Relaxed point defects in TaPd3 (I4/mmm)

Each is one defect in a periodic cell, named by the atoms that it adds and removes. Nearby atoms may have rearranged, and its site needn't be the most stable one. Unless it was free, the lattice is the bulk crystal's, which may come from another functional.

One Pd vacancy (Pd47Ta16), relaxed in r2SCAN:
63
Lattice="7.7886 7.7886 0 0 -7.7886 8.0075 15.5772 -15.5772 16.015" pbc="T T T"
Ta 3.894 3.894 0
Pd 3.893 1.943 2
Pd 5.845 3.895 2
Pd 0 -3.895 4.004
Pd 3.894 -3.894 4.004
Ta 5.84 -1.948 4.004
Pd 3.895 0 4.004
Pd 7.789 0 4.004
Ta 9.737 1.948 4.004
Pd 0 -5.843 6.007
Pd 5.845 -3.895 6.008
Pd 7.789 -1.946 6.007
Pd 5.843 0 6.007
Pd 9.735 0 6.007
Pd 11.684 1.943 6.008
Ta 3.894 -7.789 8.008
Pd 5.848 -5.848 8
Ta 7.789 -3.894 8.008
Ta 11.683 -3.894 8.008
Pd 9.729 -1.94 8.015
Pd 3.893 -9.732 10.007
Pd 7.789 -9.735 10.008
Pd 5.843 -7.789 10.008
Pd 9.735 -7.789 10.008
Pd 7.789 -5.843 10.008
Pd 11.684 -5.845 10.007
Pd 9.732 -3.893 10.007
Pd 13.634 -3.895 10.007
Pd 7.789 -11.682 12.011
Pd 11.683 -11.683 12.011
Ta 9.737 -9.737 12.011
Ta 13.651 -9.714 12.011
Pd 11.682 -7.789 12.011
Ta 13.651 -5.863 12.011
Ta 17.503 -5.863 12.011
Pd 9.732 -11.684 14.015
Pd 13.634 -11.682 14.015
Pd 11.684 -9.732 14.015
Pd 15.577 -9.705 13.964
Pd 13.661 -7.789 13.964
Pd 17.493 -7.789 13.964
Pd 15.577 -5.873 13.964
Pd 19.47 -5.845 14.015
Ta 11.683 -15.577 16.015
Ta 15.577 -15.577 16.041
Pd 9.729 -13.637 16.008
Pd 13.637 -13.637 16.022
Pd 17.517 -13.637 16.022
Ta 15.577 -11.683 16.015
Pd 13.637 -9.729 16.008
Pd 17.517 -9.729 16.008
Pd 21.426 -9.729 16.022
Ta 15.577 -7.789 15.99
Pd 11.684 -17.52 18.015
Pd 17.52 -11.684 18.015
Pd 15.577 -17.493 18.066
Pd 13.661 -15.577 18.066
Pd 17.493 -15.577 18.066
Pd 15.577 -13.661 18.066
Ta 17.503 -17.503 20.019
Ta 21.418 -13.629 20.019
Pd 17.52 -19.47 22.023
Pd 19.47 -17.52 22.023
